Relaxed surfaces of Au2Ge3Si2 (Pmma)

Miller indices refer to the conventional cell with roughly a = 3.9 Å, b = 3.9 Å, c = 19.0 Å. A slab's termination, or an adsorbate's site, needn't be the most stable one. Unless it was free, the lattice is the bulk crystal's, which may come from another functional.

A (001) slab (4 Au, 6 Ge and 4 Si atoms), relaxed in RPBE:
14
Lattice="3.9512 0 0 0 4.0318 0 0 0 31.6341" pbc="T T F"
Au 0 1.008 7.32
Au 1.976 3.024 7.774
Ge 0 3.024 9.372
Ge 0 1.008 10.874
Ge 1.976 1.008 12.388
Si 1.976 3.024 13.789
Si 0 3.024 15.147
Si 0 1.008 16.487
Si 1.976 1.008 17.845
Ge 1.976 3.024 19.246
Ge 0 3.024 20.76
Ge 0 1.008 22.263
Au 1.976 1.008 23.86
Au 0 3.024 24.314
